Relaxed structures from a DFT study of the etch step *Ga + *NH2 + HF(g) → *Ga-F + NH3(g) (HF turning NH2 into NH3) on GaN(10-10), with one NH2 on each top Ga and one H on each top N

They can include metastable forms, forms that only their symmetry keeps from distorting, and reference structures, such as a clean host or a free molecule. Many lattices were held, and may come from another functional. Learned potentials proposed many of the starting structures, and made any amorphous part.

A slab (1 F, 48 Ga, 37 H and 60 N atoms), relaxed in r2SCAN+rVV10 with the first 72 atoms held:
146
Lattice="10.8451 0 0 -4.9375 9.0948 0 0 0 27.5" pbc="T T F"
H 2.153 0.94 6
H 4.947 2.454 6.001
H 7.739 3.969 6
H -0.313 5.485 6.001
H 2.476 7.003 6
H 5.271 8.517 6.001
H 4.32 0.944 6.148
H 7.113 2.458 6.148
H -0.94 3.975 6.149
H 1.854 5.49 6.149
H 4.644 7.007 6.148
H -3.407 8.523 6.148
N 1.445 0.383 6.471
N 4.237 1.899 6.471
N 7.03 3.414 6.471
N -1.023 4.93 6.472
N 1.769 6.446 6.472
N 4.561 7.962 6.471
H 8.385 1.216 7.479
H 0.332 2.733 7.479
H 3.125 4.248 7.479
H 5.918 5.764 7.479
H -2.135 7.279 7.479
H 0.656 8.796 7.479
Ga 1.394 0.711 8.309
Ga 4.186 2.227 8.309
Ga 6.979 3.743 8.309
Ga -1.074 5.258 8.309
Ga 1.718 6.775 8.31
Ga 4.51 8.29 8.309
N 8.537 0.934 8.448
N 0.484 2.45 8.448
N 3.276 3.966 8.448
N 6.068 5.481 8.448
N -1.985 6.997 8.448
N 0.807 8.513 8.448
Ga 6.809 0.778 9.312
N 3.084 0.95 9.274
Ga -1.244 2.294 9.312
N 5.876 2.466 9.274
Ga 1.548 3.81 9.312
N 8.668 3.982 9.274
Ga 4.341 5.326 9.312
N 0.615 5.498 9.275
Ga -3.712 6.841 9.312
N 3.407 7.013 9.274
Ga -0.92 8.357 9.312
N 6.199 8.529 9.274
N 7.122 0.198 11.127
Ga 2.79 1.514 11.105
N -0.93 1.714 11.127
Ga 5.582 3.03 11.106
N 1.862 3.23 11.127
Ga 8.374 4.546 11.106
N 4.654 4.745 11.127
Ga 0.321 6.062 11.106
N -3.399 6.261 11.127
Ga 3.113 7.577 11.106
N -0.607 7.777 11.128
Ga 5.905 9.093 11.105
Ga 5.421 0.001 12.048
N 1.697 0.198 12.031
Ga 8.213 1.517 12.047
N 4.489 1.714 12.031
Ga 0.16 3.033 12.048
N 7.282 3.229 12.032
Ga 2.952 4.549 12.048
N -0.771 4.745 12.031
Ga 5.745 6.064 12.048
N 2.021 6.261 12.031
Ga -2.309 7.58 12.048
N 4.813 7.777 12.031
Ga 1.396 0.76 13.864
N 8.514 0.956 13.879
Ga 4.189 2.274 13.866
N 0.463 2.472 13.878
Ga 6.978 3.79 13.867
N 3.258 3.987 13.878
Ga -1.073 5.305 13.87
N 6.047 5.504 13.88
Ga 1.719 6.823 13.867
N -2.003 7.019 13.883
Ga 4.505 8.337 13.868
N 0.787 8.535 13.882
Ga 6.817 0.755 14.813
N 3.099 0.949 14.788
Ga 9.604 2.278 14.802
N 5.889 2.473 14.793
Ga 1.555 3.793 14.802
N 8.673 3.993 14.798
Ga 4.345 5.307 14.806
N 0.629 5.509 14.787
Ga 7.139 6.818 14.8
N 3.415 7.021 14.801
Ga -0.905 8.33 14.811
N -4.632 8.533 14.786
Ga 10.826 0.022 16.598
N 7.1 0.198 16.644
Ga 2.788 1.545 16.601
N 9.901 1.71 16.625
Ga 5.572 3.051 16.613
N 1.86 3.23 16.623
Ga -2.472 4.563 16.63
N 4.651 4.751 16.635
Ga 0.324 6.059 16.625
N 7.433 6.264 16.646
Ga 3.09 7.6 16.628
N -0.608 7.767 16.659
N 1.709 0.186 17.491
N 4.501 1.699 17.49
N 7.294 3.207 17.504
N -0.754 4.704 17.468
N 2.044 6.228 17.505
Ga -2.309 7.572 17.543
N 4.823 7.771 17.492
Ga 8.227 1.469 17.607
Ga 0.171 2.992 17.581
Ga 2.967 4.5 17.61
Ga 5.729 6.05 17.593
Ga 0.483 9.076 17.637
H 1.534 0.576 18.425
H 4.309 2.099 18.419
H 4.63 8.166 18.424
H 7.141 3.522 18.464
H -0.723 5.032 18.455
H 1.802 6.478 18.47
N 8.55 0.802 19.341
N 0.518 2.394 19.339
N 3.347 3.806 19.325
N 6.07 5.609 19.413
N -2.188 7.043 19.437
N 0.792 8.645 19.431
H 7.717 0.274 19.626
H -0.17 1.701 19.627
H 2.573 3.204 19.611
H -2.986 6.411 19.642
H -1.245 6.538 19.649
H 5.641 4.718 19.657
F 0.037 5.873 19.741
H 0.54 7.698 19.722
H 8.68 1.525 20.043
H 0.447 3.165 20.001
H 3.407 4.529 20.038
H 5.622 6.282 20.033
H 5.35 0.21 20.101
H -2.248 7.845 20.059

A slab (1 F, 48 Ga, 37 H and 60 N atoms), relaxed in r2SCAN+rVV10 with the first 72 atoms held:
146
Lattice="10.8451 0 0 -4.9375 9.0948 0 0 0 27.5" pbc="T T F"
H 2.153 0.94 6
H 4.947 2.454 6.001
H 7.739 3.969 6
H -0.313 5.485 6.001
H 2.476 7.003 6
H 5.271 8.517 6.001
H 4.32 0.944 6.148
H 7.113 2.458 6.148
H -0.94 3.975 6.149
H 1.854 5.49 6.149
H 4.644 7.007 6.148
H -3.407 8.523 6.148
N 1.445 0.383 6.471
N 4.237 1.899 6.471
N 7.03 3.414 6.471
N -1.023 4.93 6.472
N 1.769 6.446 6.472
N 4.561 7.962 6.471
H 8.385 1.216 7.479
H 0.332 2.733 7.479
H 3.125 4.248 7.479
H 5.918 5.764 7.479
H -2.135 7.279 7.479
H 0.656 8.796 7.479
Ga 1.394 0.711 8.309
Ga 4.186 2.227 8.309
Ga 6.979 3.743 8.309
Ga -1.074 5.258 8.309
Ga 1.718 6.775 8.31
Ga 4.51 8.29 8.309
N 8.537 0.934 8.448
N 0.484 2.45 8.448
N 3.276 3.966 8.448
N 6.068 5.481 8.448
N -1.985 6.997 8.448
N 0.807 8.513 8.448
Ga 6.809 0.778 9.312
N 3.084 0.95 9.274
Ga -1.244 2.294 9.312
N 5.876 2.466 9.274
Ga 1.548 3.81 9.312
N 8.668 3.982 9.274
Ga 4.341 5.326 9.312
N 0.615 5.498 9.275
Ga -3.712 6.841 9.312
N 3.407 7.013 9.274
Ga -0.92 8.357 9.312
N 6.199 8.529 9.274
N 7.122 0.198 11.127
Ga 2.79 1.514 11.105
N -0.93 1.714 11.127
Ga 5.582 3.03 11.106
N 1.862 3.23 11.127
Ga 8.374 4.546 11.106
N 4.654 4.745 11.127
Ga 0.321 6.062 11.106
N -3.399 6.261 11.127
Ga 3.113 7.577 11.106
N -0.607 7.777 11.128
Ga 5.905 9.093 11.105
Ga 5.421 0.001 12.048
N 1.697 0.198 12.031
Ga 8.213 1.517 12.047
N 4.489 1.714 12.031
Ga 0.16 3.033 12.048
N 7.282 3.229 12.032
Ga 2.952 4.549 12.048
N -0.771 4.745 12.031
Ga 5.745 6.064 12.048
N 2.021 6.261 12.031
Ga -2.309 7.58 12.048
N 4.813 7.777 12.031
Ga 1.393 0.761 13.867
N 8.517 0.957 13.884
Ga 4.187 2.275 13.87
N 0.463 2.473 13.88
Ga 6.976 3.786 13.865
N 3.256 3.987 13.883
Ga -1.072 5.305 13.867
N 6.045 5.5 13.877
Ga 1.72 6.821 13.865
N -2.004 7.02 13.88
Ga 4.507 8.338 13.87
N 0.794 8.537 13.878
Ga 6.82 0.758 14.816
N 3.09 0.957 14.797
Ga -1.234 2.274 14.811
N 5.889 2.472 14.793
Ga 1.558 3.784 14.813
N 8.678 3.986 14.788
Ga 4.348 5.303 14.814
N 0.63 5.502 14.788
Ga 7.131 6.82 14.788
N 3.416 7.018 14.793
Ga -0.905 8.345 14.791
N -4.634 8.538 14.795
Ga 10.827 0.023 16.62
N 7.112 0.196 16.649
Ga 2.784 1.548 16.624
Ga 5.578 3.05 16.621
N 1.847 3.235 16.647
Ga 8.358 4.551 16.607
N 4.658 4.753 16.645
Ga 0.331 6.078 16.608
N 7.433 6.251 16.619
Ga 3.1 7.592 16.619
N -0.593 7.778 16.623
N -0.931 1.725 16.65
N 1.717 0.171 17.5
N 4.508 1.693 17.485
N 7.305 3.195 17.511
N -0.774 4.751 17.479
N 2.04 6.228 17.511
Ga -2.301 7.564 17.462
N 4.826 7.751 17.487
Ga 8.233 1.468 17.622
Ga 0.165 3.032 17.622
Ga 2.981 4.501 17.629
Ga 5.758 6.041 17.609
Ga 0.486 9.077 17.616
H 4.268 2.102 18.407
H 7.078 3.574 18.44
H -0.949 5.093 18.427
H 1.851 6.6 18.45
H 4.614 8.16 18.411
H 1.557 0.394 18.494
F -2.016 6.987 19.186
N 8.593 0.711 19.317
N 3.375 3.738 19.292
N 6.206 5.442 19.344
N 0.737 8.417 19.369
N 0.428 2.842 19.467
H 7.094 5.85 19.63
H -0.062 7.837 19.623
H 7.785 0.226 19.703
H 0.621 1.901 19.803
H 2.535 3.601 19.85
H 4.103 4.18 19.84
H 8.93 1.371 20.01
H -0.342 3.212 20.015
H 5.686 0.065 20.064
H 5.536 5.699 20.063
H -3.414 8.092 20.327
H 5.892 8.683 20.365
N -3.972 8.932 20.466
H 1.103 0.134 21.426

A slab (1 F, 48 Ga, 37 H and 60 N atoms), relaxed in r2SCAN+rVV10 with the first 72 atoms held:
146
Lattice="10.8451 0 0 -4.9375 9.0948 0 0 0 27.5" pbc="T T F"
H 2.153 0.94 6
H 4.947 2.454 6.001
H 7.739 3.969 6
H -0.313 5.485 6.001
H 2.476 7.003 6
H 5.271 8.517 6.001
H 4.32 0.944 6.148
H 7.113 2.458 6.148
H -0.94 3.975 6.149
H 1.854 5.49 6.149
H 4.644 7.007 6.148
H -3.407 8.523 6.148
N 1.445 0.383 6.471
N 4.237 1.899 6.471
N 7.03 3.414 6.471
N -1.023 4.93 6.472
N 1.769 6.446 6.472
N 4.561 7.962 6.471
H 8.385 1.216 7.479
H 0.332 2.733 7.479
H 3.125 4.248 7.479
H 5.918 5.764 7.479
H -2.135 7.279 7.479
H 0.656 8.796 7.479
Ga 1.394 0.711 8.309
Ga 4.186 2.227 8.309
Ga 6.979 3.743 8.309
Ga -1.074 5.258 8.309
Ga 1.718 6.775 8.31
Ga 4.51 8.29 8.309
N 8.537 0.934 8.448
N 0.484 2.45 8.448
N 3.276 3.966 8.448
N 6.068 5.481 8.448
N -1.985 6.997 8.448
N 0.807 8.513 8.448
Ga 6.809 0.778 9.312
N 3.084 0.95 9.274
Ga -1.244 2.294 9.312
N 5.876 2.466 9.274
Ga 1.548 3.81 9.312
N 8.668 3.982 9.274
Ga 4.341 5.326 9.312
N 0.615 5.498 9.275
Ga -3.712 6.841 9.312
N 3.407 7.013 9.274
Ga -0.92 8.357 9.312
N 6.199 8.529 9.274
N 7.122 0.198 11.127
Ga 2.79 1.514 11.105
N -0.93 1.714 11.127
Ga 5.582 3.03 11.106
N 1.862 3.23 11.127
Ga 8.374 4.546 11.106
N 4.654 4.745 11.127
Ga 0.321 6.062 11.106
N -3.399 6.261 11.127
Ga 3.113 7.577 11.106
N -0.607 7.777 11.128
Ga 5.905 9.093 11.105
Ga 5.421 0.001 12.048
N 1.697 0.198 12.031
Ga 8.213 1.517 12.047
N 4.489 1.714 12.031
Ga 0.16 3.033 12.048
N 7.282 3.229 12.032
Ga 2.952 4.549 12.048
N -0.771 4.745 12.031
Ga 5.745 6.064 12.048
N 2.021 6.261 12.031
Ga -2.309 7.58 12.048
N 4.813 7.777 12.031
Ga 1.396 0.76 13.866
N 8.515 0.956 13.882
Ga 4.188 2.277 13.868
N 0.465 2.472 13.881
Ga 6.979 3.785 13.868
N 3.258 3.99 13.882
Ga -1.071 5.305 13.868
N 6.047 5.498 13.877
Ga 1.721 6.821 13.869
N -2.001 7.019 13.879
Ga 4.503 8.335 13.866
N 0.792 8.535 13.879
Ga 6.819 0.754 14.814
N 3.098 0.96 14.792
Ga 9.611 2.27 14.81
N 5.89 2.471 14.797
Ga 1.56 3.785 14.813
N -2.163 3.985 14.793
Ga 4.35 5.305 14.813
N 0.628 5.502 14.796
Ga 7.136 6.818 14.787
N 3.415 7.019 14.805
Ga -0.907 8.343 14.795
N 6.207 8.53 14.775
Ga 10.835 0.014 16.597
N 7.111 0.202 16.648
Ga 2.78 1.548 16.619
N 9.912 1.713 16.644
Ga 5.575 3.046 16.621
N 1.857 3.241 16.646
Ga 8.367 4.548 16.613
N 4.66 4.749 16.644
Ga 0.329 6.079 16.616
N 7.445 6.247 16.618
Ga 3.109 7.604 16.634
N -0.597 7.778 16.632
N 1.715 0.18 17.439
N 4.498 1.698 17.5
N 7.3 3.196 17.512
N -0.757 4.727 17.5
N 2.04 6.238 17.512
Ga -2.31 7.576 17.476
N 4.84 7.752 17.487
Ga 8.243 1.47 17.631
Ga 0.183 2.991 17.631
Ga 2.981 4.506 17.626
Ga 5.762 6.036 17.602
Ga 0.494 9.083 17.616
H 1.46 0.303 18.447
H 4.301 2.097 18.43
H 4.688 8.087 18.445
H 7.14 3.566 18.454
H -0.906 5.027 18.464
H 1.836 6.548 18.465
N 8.492 0.768 19.361
N 0.515 2.682 19.446
N 3.345 3.855 19.353
N 6.207 5.527 19.372
N -2.201 7.231 19.418
N 0.643 8.474 19.406
H 9.459 0.816 19.681
H 0.642 1.704 19.724
H 2.472 3.436 19.698
H 5.608 4.776 19.706
H -2.579 6.311 19.66
H 1.623 8.518 19.691
H -1.252 7.369 19.777
H -2.913 7.943 19.812
F -4.109 8.864 19.898
H 5.105 0.017 20.043
H 3.582 4.59 20.014
H 6.061 6.31 20.01
H 7.936 1.225 20.078
H -0.208 3.058 20.051

A slab (1 F, 48 Ga, 37 H and 60 N atoms), relaxed in r2SCAN+rVV10 with the first 72 atoms held:
146
Lattice="10.8451 0 0 -4.9375 9.0948 0 0 0 27.5" pbc="T T F"
H 2.153 0.94 6
H 4.947 2.454 6.001
H 7.739 3.969 6
H -0.313 5.485 6.001
H 2.476 7.003 6
H 5.271 8.517 6.001
H 4.32 0.944 6.148
H 7.113 2.458 6.148
H -0.94 3.975 6.149
H 1.854 5.49 6.149
H 4.644 7.007 6.148
H -3.407 8.523 6.148
N 1.445 0.383 6.471
N 4.237 1.899 6.471
N 7.03 3.414 6.471
N -1.023 4.93 6.472
N 1.769 6.446 6.472
N 4.561 7.962 6.471
H 8.385 1.216 7.479
H 0.332 2.733 7.479
H 3.125 4.248 7.479
H 5.918 5.764 7.479
H -2.135 7.279 7.479
H 0.656 8.796 7.479
Ga 1.394 0.711 8.309
Ga 4.186 2.227 8.309
Ga 6.979 3.743 8.309
Ga -1.074 5.258 8.309
Ga 1.718 6.775 8.31
Ga 4.51 8.29 8.309
N 8.537 0.934 8.448
N 0.484 2.45 8.448
N 3.276 3.966 8.448
N 6.068 5.481 8.448
N -1.985 6.997 8.448
N 0.807 8.513 8.448
Ga 6.809 0.778 9.312
N 3.084 0.95 9.274
Ga -1.244 2.294 9.312
N 5.876 2.466 9.274
Ga 1.548 3.81 9.312
N 8.668 3.982 9.274
Ga 4.341 5.326 9.312
N 0.615 5.498 9.275
Ga -3.712 6.841 9.312
N 3.407 7.013 9.274
Ga -0.92 8.357 9.312
N 6.199 8.529 9.274
N 7.122 0.198 11.127
Ga 2.79 1.514 11.105
N -0.93 1.714 11.127
Ga 5.582 3.03 11.106
N 1.862 3.23 11.127
Ga 8.374 4.546 11.106
N 4.654 4.745 11.127
Ga 0.321 6.062 11.106
N -3.399 6.261 11.127
Ga 3.113 7.577 11.106
N -0.607 7.777 11.128
Ga 5.905 9.093 11.105
Ga 5.421 0.001 12.048
N 1.697 0.198 12.031
Ga 8.213 1.517 12.047
N 4.489 1.714 12.031
Ga 0.16 3.033 12.048
N 7.282 3.229 12.032
Ga 2.952 4.549 12.048
N -0.771 4.745 12.031
Ga 5.745 6.064 12.048
N 2.021 6.261 12.031
Ga -2.309 7.58 12.048
N 4.813 7.777 12.031
Ga 1.397 0.758 13.87
N 8.517 0.957 13.878
Ga 4.184 2.272 13.866
N 0.466 2.471 13.878
Ga 6.977 3.79 13.866
N 3.253 3.985 13.878
Ga -1.072 5.308 13.866
N 6.048 5.504 13.881
Ga 1.718 6.822 13.869
N -2.003 7.021 13.883
Ga 4.51 8.338 13.867
N 0.784 8.532 13.881
Ga 6.818 0.753 14.803
N 3.098 0.955 14.801
Ga -1.234 2.273 14.803
N 5.886 2.469 14.788
Ga 1.556 3.785 14.81
N -2.165 3.989 14.788
Ga 4.343 5.304 14.799
N 0.626 5.502 14.798
Ga -3.705 6.825 14.804
N 3.419 7.021 14.793
Ga -0.911 8.333 14.817
N 6.21 8.536 14.793
Ga 10.83 0.016 16.62
N 7.114 0.196 16.631
Ga 2.777 1.534 16.625
N 9.908 1.716 16.63
Ga 5.564 3.043 16.605
N 1.851 3.232 16.642
Ga -2.468 4.567 16.607
N 4.638 4.739 16.628
Ga 0.315 6.073 16.622
N -3.397 6.261 16.638
Ga 3.111 7.6 16.619
N -0.613 7.77 16.656
N 1.706 0.178 17.489
N 4.511 1.683 17.511
N 7.296 3.208 17.469
N -0.755 4.721 17.513
N 2.042 6.238 17.496
N 4.832 7.742 17.495
Ga 8.223 1.478 17.591
Ga 0.166 2.987 17.622
Ga 2.956 4.511 17.604
Ga 5.757 6.025 17.555
Ga -2.304 7.556 17.615
Ga 0.503 9.053 17.612
H 1.531 0.519 18.442
H 7.112 3.502 18.43
H -0.978 5.085 18.448
H 1.89 6.615 18.437
H 4.338 2.059 18.451
H 4.721 8.08 18.462
N 8.539 0.918 19.339
N 0.913 8.408 19.344
N 0.533 2.339 19.351
N 3.313 3.912 19.362
N 5.977 5.531 19.396
N -2.098 6.968 19.401
H -0.121 1.602 19.618
H 2.632 3.196 19.621
H 6.928 5.271 19.645
H 7.912 0.189 19.667
H 5.346 4.776 19.665
H 0.324 7.643 19.655
H -2.98 7.131 19.89
H -1.46 7.59 19.891
H 5.814 6.792 20.041
H 5.823 0.011 20.081
H 8.617 1.621 20.064
H 0.494 3.038 20.088
H 3.228 4.639 20.068
F 5.832 7.792 20.341

A slab (1 F, 48 Ga, 37 H and 60 N atoms), relaxed in r2SCAN+rVV10 with the first 72 atoms held:
146
Lattice="10.8451 0 0 -4.9375 9.0948 0 0 0 27.5" pbc="T T F"
H 2.153 0.94 6
H 4.947 2.454 6.001
H 7.739 3.969 6
H -0.313 5.485 6.001
H 2.476 7.003 6
H 5.271 8.517 6.001
H 4.32 0.944 6.148
H 7.113 2.458 6.148
H -0.94 3.975 6.149
H 1.854 5.49 6.149
H 4.644 7.007 6.148
H -3.407 8.523 6.148
N 1.445 0.383 6.471
N 4.237 1.899 6.471
N 7.03 3.414 6.471
N -1.023 4.93 6.472
N 1.769 6.446 6.472
N 4.561 7.962 6.471
H 8.385 1.216 7.479
H 0.332 2.733 7.479
H 3.125 4.248 7.479
H 5.918 5.764 7.479
H -2.135 7.279 7.479
H 0.656 8.796 7.479
Ga 1.394 0.711 8.309
Ga 4.186 2.227 8.309
Ga 6.979 3.743 8.309
Ga -1.074 5.258 8.309
Ga 1.718 6.775 8.31
Ga 4.51 8.29 8.309
N 8.537 0.934 8.448
N 0.484 2.45 8.448
N 3.276 3.966 8.448
N 6.068 5.481 8.448
N -1.985 6.997 8.448
N 0.807 8.513 8.448
Ga 6.809 0.778 9.312
N 3.084 0.95 9.274
Ga -1.244 2.294 9.312
N 5.876 2.466 9.274
Ga 1.548 3.81 9.312
N 8.668 3.982 9.274
Ga 4.341 5.326 9.312
N 0.615 5.498 9.275
Ga -3.712 6.841 9.312
N 3.407 7.013 9.274
Ga -0.92 8.357 9.312
N 6.199 8.529 9.274
N 7.122 0.198 11.127
Ga 2.79 1.514 11.105
N -0.93 1.714 11.127
Ga 5.582 3.03 11.106
N 1.862 3.23 11.127
Ga 8.374 4.546 11.106
N 4.654 4.745 11.127
Ga 0.321 6.062 11.106
N -3.399 6.261 11.127
Ga 3.113 7.577 11.106
N -0.607 7.777 11.128
Ga 5.905 9.093 11.105
Ga 5.421 0.001 12.048
N 1.697 0.198 12.031
Ga 8.213 1.517 12.047
N 4.489 1.714 12.031
Ga 0.16 3.033 12.048
N 7.282 3.229 12.032
Ga 2.952 4.549 12.048
N -0.771 4.745 12.031
Ga 5.745 6.064 12.048
N 2.021 6.261 12.031
Ga -2.309 7.58 12.048
N 4.813 7.777 12.031
Ga 1.397 0.759 13.867
N 8.515 0.956 13.879
Ga 4.183 2.274 13.868
N 0.463 2.471 13.878
Ga 6.976 3.791 13.867
N 3.254 3.986 13.882
Ga -1.073 5.305 13.868
N 6.046 5.504 13.884
Ga 1.715 6.821 13.864
N -2.007 7.016 13.882
Ga 4.508 8.337 13.868
N 0.784 8.534 13.875
Ga 6.812 0.758 14.801
N 3.094 0.957 14.798
Ga 9.609 2.273 14.804
N 5.885 2.477 14.794
Ga 1.555 3.783 14.812
N 8.677 3.987 14.796
Ga 4.344 5.303 14.808
N 0.628 5.5 14.792
Ga 7.14 6.82 14.808
N 3.414 7.016 14.785
Ga -0.913 8.337 14.805
N -4.631 8.534 14.789
Ga -0.006 0.019 16.611
N 7.096 0.199 16.625
Ga 2.778 1.533 16.627
N 9.908 1.715 16.633
Ga 5.564 3.046 16.617
N 1.846 3.227 16.643
Ga -2.47 4.557 16.618
Ga 0.318 6.078 16.613
Ga 3.087 7.602 16.602
N -0.61 7.773 16.627
N 4.644 4.748 16.651
N 7.436 6.248 16.655
N 1.72 0.161 17.495
N 4.505 1.692 17.502
N 7.298 3.199 17.497
N -0.751 4.721 17.501
N 2.04 6.236 17.503
N 4.807 7.77 17.458
Ga 8.227 1.454 17.592
Ga 0.159 2.991 17.619
Ga 2.954 4.503 17.622
Ga 5.731 6.071 17.564
Ga -2.284 7.538 17.601
Ga 0.483 9.062 17.606
H 4.308 2.083 18.434
H -0.921 5.12 18.433
H 1.862 6.618 18.44
H 4.639 8.163 18.397
H 1.536 0.437 18.464
H 7.126 3.466 18.468
N 8.506 0.743 19.293
N 3.279 3.778 19.331
N -1.864 6.871 19.33
N 0.494 2.432 19.384
N 0.811 8.416 19.35
N 5.877 5.922 19.484
H 7.733 0.183 19.641
H 0.095 1.531 19.639
H 2.474 3.194 19.584
H 0.145 7.682 19.586
H -2.64 6.3 19.652
H 6.415 5.145 19.858
H 4.946 5.788 19.869
H 6.249 7.306 19.927
H 8.865 1.331 20.034
H -1.871 7.639 19.999
H 5.654 0.029 20.074
H 0.221 3.092 20.105
H 3.388 4.438 20.094
F -4.418 8.291 20.124

A slab (1 F, 48 Ga, 34 H and 59 N atoms), relaxed in r2SCAN+rVV10 with the first 72 atoms held:
142
Lattice="10.8451 0 0 -4.9375 9.0948 0 0 0 27.5" pbc="T T F"
H 2.153 0.94 6
H 4.947 2.454 6.001
H 7.739 3.969 6
H -0.313 5.485 6.001
H 2.476 7.003 6
H 5.271 8.517 6.001
H 4.32 0.944 6.148
H 7.113 2.458 6.148
H -0.94 3.975 6.149
H 1.854 5.49 6.149
H 4.644 7.007 6.148
H -3.407 8.523 6.148
N 1.445 0.383 6.471
N 4.237 1.899 6.471
N 7.03 3.414 6.471
N -1.023 4.93 6.472
N 1.769 6.446 6.472
N 4.561 7.962 6.471
H 8.385 1.216 7.479
H 0.332 2.733 7.479
H 3.125 4.248 7.479
H 5.918 5.764 7.479
H -2.135 7.279 7.479
H 0.656 8.796 7.479
Ga 1.394 0.711 8.309
Ga 4.186 2.227 8.309
Ga 6.979 3.743 8.309
Ga -1.074 5.258 8.309
Ga 1.718 6.775 8.31
Ga 4.51 8.29 8.309
N 8.537 0.934 8.448
N 0.484 2.45 8.448
N 3.276 3.966 8.448
N 6.068 5.481 8.448
N -1.985 6.997 8.448
N 0.807 8.513 8.448
Ga 6.809 0.778 9.312
N 3.084 0.95 9.274
Ga -1.244 2.294 9.312
N 5.876 2.466 9.274
Ga 1.548 3.81 9.312
N 8.668 3.982 9.274
Ga 4.341 5.326 9.312
N 0.615 5.498 9.275
Ga -3.712 6.841 9.312
N 3.407 7.013 9.274
Ga -0.92 8.357 9.312
N 6.199 8.529 9.274
N 7.122 0.198 11.127
Ga 2.79 1.514 11.105
N -0.93 1.714 11.127
Ga 5.582 3.03 11.106
N 1.862 3.23 11.127
Ga 8.374 4.546 11.106
N 4.654 4.745 11.127
Ga 0.321 6.062 11.106
N -3.399 6.261 11.127
Ga 3.113 7.577 11.106
N -0.607 7.777 11.128
Ga 5.905 9.093 11.105
Ga 5.421 0.001 12.048
N 1.697 0.198 12.031
Ga 8.213 1.517 12.047
N 4.489 1.714 12.031
Ga 0.16 3.033 12.048
N 7.282 3.229 12.032
Ga 2.952 4.549 12.048
N -0.771 4.745 12.031
Ga 5.745 6.064 12.048
N 2.021 6.261 12.031
Ga -2.309 7.58 12.048
N 4.813 7.777 12.031
Ga 1.393 0.76 13.868
N 8.515 0.957 13.884
Ga 4.186 2.276 13.867
N 0.462 2.471 13.88
Ga 6.978 3.785 13.869
N 3.256 3.989 13.88
Ga -1.074 5.307 13.864
N 6.047 5.499 13.877
Ga 1.72 6.822 13.867
N -2.005 7.021 13.877
Ga 4.507 8.339 13.868
N 0.793 8.536 13.878
Ga 6.818 0.756 14.817
N 3.093 0.958 14.794
Ga 9.608 2.273 14.81
N 5.885 2.469 14.792
Ga 1.556 3.786 14.805
N -2.162 3.989 14.789
Ga 4.35 5.303 14.811
N 0.626 5.501 14.789
Ga 7.135 6.819 14.793
N 3.419 7.019 14.795
Ga -0.907 8.343 14.792
N 6.209 8.536 14.797
Ga 10.827 0.013 16.622
Ga 2.785 1.54 16.619
N 9.907 1.712 16.646
Ga 5.573 3.048 16.62
N 1.849 3.229 16.636
Ga 8.361 4.558 16.612
N 4.648 4.749 16.64
Ga 0.313 6.078 16.608
N 7.437 6.259 16.621
Ga 3.116 7.598 16.618
N -0.6 7.78 16.621
N 7.12 0.194 16.652
N 1.715 0.17 17.499
N 4.505 1.681 17.494
N 7.297 3.206 17.478
N -0.758 4.729 17.508
N 2.04 6.231 17.482
Ga -2.301 7.564 17.49
N 4.833 7.745 17.513
Ga 8.219 1.494 17.618
Ga 0.168 2.997 17.608
Ga 2.968 4.502 17.602
Ga 5.765 6.017 17.622
Ga 0.508 9.059 17.623
H 4.351 2.038 18.446
H 7.091 3.619 18.404
H -0.963 5.078 18.449
H 1.831 6.549 18.43
H 4.629 8.123 18.448
H 1.572 0.511 18.455
F -2.002 7.029 19.199
N 0.531 2.35 19.345
N 3.29 3.894 19.349
N 6.251 5.319 19.288
N 8.481 0.862 19.378
N 0.694 8.619 19.434
H -0.09 1.592 19.617
H 2.587 3.216 19.64
H 1.521 8.118 19.735
H 7.568 0.654 19.783
H -0.116 8.134 19.809
H 5.494 4.951 19.853
H 6.837 5.928 19.85
H 8.86 1.59 19.979
H 0.476 3.042 20.087
H 3.323 4.61 20.068
